Relaxed surfaces of Rh2BeO4 (Pnma)

Miller indices refer to the conventional cell with roughly a = 9.3 Å, b = 3.1 Å, c = 9.5 Å. A slab's termination, or an adsorbate's site, needn't be the most stable one. Unless it was free, the lattice is the bulk crystal's, which may come from another functional.

A (001) slab (8 Be, 32 O and 16 Rh atoms), relaxed in r2SCAN:
56
Lattice="3.1227 0 0 0 9.3752 0 0 0 33.536" pbc="T T F"
O 0.591 6.897 7.167
Rh 2.152 8.113 7.555
O 0.575 9.369 8.009
O 2.232 4.601 8.519
Rh 0.658 5.825 8.874
Be 0.16 0.83 9.156
O 2.202 7.181 9.287
O 0.732 2.196 9.724
Rh 2.311 3.539 10.19
O 2.508 0.141 10.509
Be 2.387 7.965 10.578
O 0.75 4.76 10.665
Rh 0.898 1.164 11.475
O 2.402 7.184 11.905
O 2.451 2.368 11.995
Rh 0.829 5.831 12.373
O 2.393 4.787 13.083
Be 2.438 3.288 13.247
O 0.899 0.138 13.251
Rh 2.446 8.261 13.671
O 0.884 6.975 14.097
O 2.458 2.519 14.595
Rh 0.896 1.225 15.007
Be 0.892 6.176 15.434
O 2.457 9.34 15.423
O 0.891 4.673 15.585
Rh 2.455 3.634 16.301
O 0.893 7.021 16.728
O 0.893 2.333 16.756
Rh 2.455 8.322 17.182
O 0.891 9.36 17.899
Be 0.892 1.488 18.049
O 2.457 4.653 18.061
Rh 0.896 5.913 18.476
O 2.458 7.207 18.888
O 0.884 2.287 19.386
Rh 2.446 3.574 19.812
O 0.899 4.826 20.232
Be 2.438 7.976 20.236
O 2.393 0.099 20.4
Rh 0.829 1.144 21.11
O 2.451 7.055 21.488
O 2.402 2.496 21.578
Rh 0.898 5.851 22.008
O 0.75 0.072 22.818
Be 2.387 3.277 22.905
O 2.508 4.829 22.975
Rh 2.311 8.227 23.293
O 0.732 6.883 23.759
O 2.202 2.493 24.196
Be 0.16 5.518 24.327
Rh 0.658 1.137 24.609
O 2.232 9.288 24.964
O 0.575 4.681 25.474
Rh 2.152 3.425 25.928
O 0.591 2.21 26.316

A (001) slab (8 Be, 32 O and 16 Rh atoms), relaxed in r2SCAN:
56
Lattice="3.1227 0 0 0 9.3752 0 0 0 33.0583" pbc="T T F"
O 0.781 2.442 7.174
Rh 2.342 3.638 7.674
O 2.342 0.212 7.925
O 0.781 4.825 8.075
Be 2.342 8.248 8.417
Rh 0.781 1.246 8.745
O 2.342 2.461 9.327
O 2.342 7.079 9.267
Rh 0.781 5.77 9.795
O 0.781 0.1 10.6
Be 2.342 3.278 10.639
O 2.342 4.781 10.559
Rh 2.342 8.222 11.079
O 0.781 6.951 11.527
O 2.342 2.462 11.957
Rh 0.781 1.173 12.374
Be 0.781 6.132 12.842
O 2.342 9.29 12.806
O 0.781 4.627 12.979
Rh 2.342 3.583 13.68
O 0.781 2.28 14.128
O 0.781 6.969 14.138
Rh 2.342 8.266 14.578
O 0.781 9.306 15.283
Be 0.781 1.432 15.416
O 2.342 4.605 15.441
Rh 0.781 5.861 15.873
O 2.342 7.156 16.3
O 0.781 2.219 16.758
Rh 2.342 3.514 17.185
O 0.781 4.77 17.618
Be 2.342 7.943 17.642
O 2.342 0.069 17.775
Rh 0.781 1.109 18.481
O 2.342 2.406 18.92
O 2.342 7.095 18.93
Rh 0.781 5.792 19.378
O 2.342 4.748 20.079
Be 2.342 3.243 20.217
O 0.781 0.085 20.252
Rh 2.342 8.202 20.684
O 0.781 6.913 21.101
O 2.342 2.424 21.531
Rh 0.781 1.153 21.98
Be 0.781 6.097 22.419
O 0.781 4.594 22.499
O 2.342 9.275 22.458
Rh 2.342 3.605 23.264
O 0.781 6.915 23.731
O 0.781 2.296 23.791
Rh 2.342 8.13 24.314
Be 0.781 1.127 24.642
O 2.342 4.55 24.983
O 0.781 9.163 25.133
Rh 0.781 5.737 25.384
O 2.342 6.934 25.884

A (102) slab (12 Be, 48 O and 24 Rh atoms), relaxed in r2SCAN:
84
Lattice="3.1227 0 0 0 21.0612 0 0 0 26.4848" pbc="T T F"
O 2.008 19.587 7.338
Rh 0.464 20.842 7.516
Be 2.117 2.658 7.578
O 2.042 1.213 7.728
O 2.341 4.064 7.706
O 2.44 14.247 7.827
O 0.833 11.724 8.007
Rh 0.886 15.459 7.991
O 0.789 6.448 8.082
O 2.369 9.07 8.119
O 2.433 16.968 8.125
Be 1.737 18.361 8.174
Rh 0.764 4.649 8.902
Rh 2.397 12.626 8.912
Rh 2.352 7.306 9.019
Rh 0.812 9.965 8.989
O 0.643 0.098 9.648
O 1.054 18.504 9.686
Rh 2.22 1.446 9.851
O 0.687 2.783 9.999
O 2.329 5.441 9.976
O 0.788 8.183 10.029
O 2.374 10.897 9.999
O 0.83 13.254 10.051
O 1.005 15.852 10.111
Rh 2.572 17.146 10.142
Be 0.868 19.857 10.431
Be 0.944 14.478 10.868
Be 2.32 5.605 11.51
Be 2.381 10.957 11.531
O 2.318 1.62 11.871
Rh 0.762 8.25 12.042
O 0.887 19.936 11.953
Rh 0.739 2.943 12.082
O 2.323 6.99 12.118
O 2.536 17.269 12.189
O 2.306 4.276 12.319
O 2.319 9.609 12.291
O 2.438 12.218 12.384
O 0.953 14.575 12.419
Rh 2.436 20.95 12.95
Rh 0.953 18.218 13.093
Rh 2.515 15.552 13.33
Rh 0.875 12.82 13.473
O 0.877 0.49 14.039
O 2.514 19.194 14.005
O 0.757 3.099 14.133
O 0.745 8.432 14.105
O 0.974 16.5 14.235
O 0.762 5.718 14.306
Rh 2.301 9.765 14.341
Rh 2.324 4.458 14.382
O 2.448 13.833 14.47
O 0.757 11.089 14.553
Be 0.82 1.751 14.892
Be 0.759 7.103 14.914
Be 2.505 19.292 15.556
Be 2.429 13.912 15.993
Rh 1.011 16.624 16.281
O 2.567 17.917 16.313
O 0.812 1.811 16.425
O 2.349 4.525 16.395
O 0.767 7.267 16.448
O 2.248 9.925 16.424
O 2.392 20.515 16.373
Rh 0.658 11.262 16.573
O 2.615 15.265 16.738
O 2.205 12.61 16.775
Rh 2.373 2.743 17.434
Rh 0.791 5.402 17.405
Rh 0.836 0.082 17.511
Rh 2.325 8.059 17.521
Be 0.176 15.409 18.249
O 0.808 3.638 18.305
O 2.351 6.26 18.341
O 0.871 16.801 18.299
O 2.394 0.984 18.416
Rh 2.447 18.31 18.433
O 0.878 19.522 18.597
O 0.78 8.644 18.718
O 0.481 11.495 18.695
Be 0.556 10.05 18.845
Rh 2.026 12.927 18.908
O 0.446 14.182 19.086

A (203) slab (16 Be, 64 O and 32 Rh atoms), relaxed in r2SCAN:
112
Lattice="3.1227 0 0 0 34.0447 0 0 0 24.656" pbc="T T F"
O 0.781 33.401 7.237
O 2.342 2.031 7.506
O 0.781 4.722 7.715
O 0.781 19.088 7.705
O 0.781 21.903 7.846
O 2.342 7.283 7.89
O 0.781 24.455 7.984
Rh 0.781 31.546 7.994
Be 2.342 18.578 8.122
Rh 2.342 23.17 8.132
O 0.781 27.215 8.095
Rh 2.342 0.179 8.224
Rh 0.781 8.465 8.221
O 2.342 12.793 8.308
Be 0.781 20.487 8.367
Rh 0.781 2.844 8.467
O 2.342 9.9 8.528
Rh 2.342 28.426 8.51
Rh 2.342 5.512 8.724
Be 2.342 11.396 8.726
Rh 0.781 14.063 8.708
Be 0.781 25.798 8.693
O 0.781 29.71 8.87
O 2.342 32.272 9.004
O 2.342 15.278 9.053
O 0.781 0.965 9.306
O 2.342 17.986 9.535
O 2.342 3.664 9.565
O 0.781 5.995 9.931
O 0.781 20.344 9.958
O 2.342 23.022 10.098
O 0.781 8.574 10.332
O 0.781 25.711 10.268
O 0.781 11.235 10.383
O 2.342 28.355 10.532
Rh 2.342 9.862 10.58
Be 2.342 32.286 10.569
O 0.781 13.92 10.682
Rh 0.781 18.433 10.695
Be 0.781 7.112 10.904
Rh 0.781 29.624 10.904
Rh 2.342 21.158 10.997
Be 2.342 3.576 11.1
Rh 2.342 15.277 11.084
Rh 0.781 23.839 11.133
Rh 0.781 0.829 11.311
Be 0.781 12.495 11.283
O 2.342 30.914 11.275
O 2.342 33.615 11.262
Rh 2.342 26.53 11.38
O 0.781 16.536 11.471
O 2.342 2.144 11.684
O 2.342 19.287 11.858
O 0.781 21.972 12.036
O 2.342 4.72 12.102
O 2.342 24.661 12.2
O 0.781 7.043 12.456
O 2.342 9.732 12.62
O 0.781 26.984 12.554
O 0.781 12.417 12.798
O 0.781 29.561 12.972
O 2.342 15.168 13.185
Rh 0.781 5.174 13.276
Rh 2.342 30.875 13.345
O 0.781 0.79 13.381
Be 2.342 19.209 13.373
O 0.781 32.134 13.394
Rh 2.342 7.865 13.523
Rh 0.781 16.427 13.572
Be 0.781 28.128 13.556
Rh 0.781 10.546 13.659
Rh 2.342 2.08 13.752
Be 2.342 24.593 13.752
Rh 2.342 13.271 13.961
O 2.342 17.784 13.974
O 0.781 3.349 14.124
Rh 0.781 21.842 14.076
Be 0.781 33.463 14.087
O 2.342 20.469 14.273
O 2.342 23.13 14.324
O 2.342 5.993 14.388
O 0.781 8.682 14.558
O 2.342 11.36 14.698
O 2.342 25.709 14.725
O 0.781 13.718 15.121
O 0.781 28.04 15.091
O 2.342 30.739 15.35
O 0.781 16.426 15.603
O 0.781 33.477 15.652
O 2.342 1.994 15.786
Rh 2.342 17.641 15.948
Be 0.781 20.309 15.93
Rh 0.781 26.192 15.932
Be 2.342 5.906 15.963
Rh 0.781 3.278 16.146
O 0.781 21.804 16.128
Rh 2.342 28.86 16.189
Be 2.342 11.217 16.289
O 0.781 18.911 16.348
Rh 2.342 23.239 16.435
Rh 0.781 31.525 16.432
Rh 0.781 8.535 16.524
Be 0.781 13.126 16.534
O 2.342 4.489 16.561
Rh 2.342 0.158 16.662
O 2.342 7.249 16.672
O 2.342 9.801 16.81
O 0.781 24.421 16.766
O 2.342 26.982 16.941
O 2.342 12.616 16.951
O 0.781 29.674 17.15
O 2.342 32.348 17.419

A (103) slab (16 Be, 64 O and 32 Rh atoms), relaxed in r2SCAN:
112
Lattice="3.1227 0 0 0 29.716 0 0 0 26.4976" pbc="T T F"
O 0.812 28.23 7.313
O 0.801 8.317 7.616
Rh 2.361 9.591 7.751
O 0.798 10.893 7.773
O 2.372 25.621 7.78
O 2.35 20.666 8.106
O 0.803 23.029 8.127
Rh 2.374 29.241 8.059
O 0.65 5.653 8.186
Be 2.023 19.281 8.212
Be 0.731 7.121 8.549
Rh 0.811 26.624 8.519
O 1.962 15.199 8.568
Rh 0.416 16.459 8.576
O 1.988 17.882 8.604
Rh 2.212 4.471 8.681
O 0.815 0.567 8.804
O 0.649 3.203 8.787
Rh 2.363 24.008 8.934
Rh 0.766 21.389 9.222
O 2.374 27.757 9.348
Be 0.721 1.883 9.539
Be 1.682 14.141 9.585
O 2.362 10.026 9.689
Rh 0.823 11.339 9.696
O 2.362 12.733 9.706
O 0.807 25.02 9.802
O 0.746 7.414 10.111
O 2.332 22.323 10.172
O 2.262 4.76 10.614
O 0.65 19.729 10.614
O 0.603 17.043 10.671
Rh 2.179 18.393 10.668
Be 2.361 28.036 10.864
Rh 2.309 8.482 10.974
O 0.711 2.048 11.135
O 0.981 14.443 11.061
Rh 0.712 5.806 11.409
O 2.324 29.424 11.452
Be 0.804 15.876 11.64
Rh 2.489 13.156 11.703
Be 2.336 22.723 11.661
O 0.924 11.859 11.802
Rh 0.832 25.412 11.767
O 2.396 26.803 11.781
Rh 2.271 3.148 11.922
O 0.748 9.244 11.993
O 2.392 24.183 12.053
O 2.275 6.884 12.229
Rh 0.764 0.469 12.439
O 2.279 18.839 12.65
Rh 0.706 20.182 12.643
O 0.688 4.204 12.721
Be 0.849 10.575 12.682
O 2.273 21.534 12.661
O 0.812 16.142 13.142
O 2.319 1.598 13.287
Be 2.281 7.165 13.747
O 2.443 13.536 13.709
O 0.858 25.923 13.769
Rh 2.425 27.274 13.786
O 0.851 28.618 13.779
Rh 2.366 17.271 13.99
O 0.856 10.856 14.2
O 2.383 8.496 14.436
O 0.739 23.273 14.376
Rh 0.86 14.592 14.507
O 2.207 5.882 14.627
O 0.734 20.653 14.648
Rh 0.642 4.584 14.726
Rh 2.299 22.045 14.662
Be 2.326 1.865 14.79
Be 0.795 24.733 14.768
Rh 2.419 11.935 15.02
O 0.807 18.032 14.977
O 2.42 15.693 15.294
O 2.15 3.298 15.368
Rh 0.821 9.258 15.456
Be 0.77 19.42 15.565
O 2.527 0.697 15.759
O 0.868 12.98 15.816
O 2.481 27.728 15.816
Rh 0.952 29.064 15.761
O 2.385 10.326 16.318
O 0.799 25.134 16.257
O 2.324 22.437 16.627
O 0.769 5.008 16.723
Rh 2.308 6.401 16.733
O 0.769 7.715 16.74
Be 1.449 3.599 16.844
Be 2.41 15.857 16.89
O 0.757 19.7 17.082
Rh 2.364 26.068 17.207
Rh 0.767 23.449 17.496
O 2.482 14.537 17.642
O 2.316 17.173 17.625
Rh 0.919 13.27 17.749
O 1.143 29.575 17.825
Rh 2.715 1.281 17.853
O 1.169 2.542 17.861
Be 2.4 10.62 17.88
Rh 2.32 20.832 17.91
O 2.481 12.088 18.243
Be 1.108 28.175 18.217
O 2.327 24.428 18.302
O 0.781 26.79 18.323
Rh 0.757 18.215 18.37
O 0.759 21.835 18.649
O 2.333 6.847 18.656
Rh 0.77 8.15 18.679
O 2.329 9.424 18.813
O 2.319 19.226 19.116
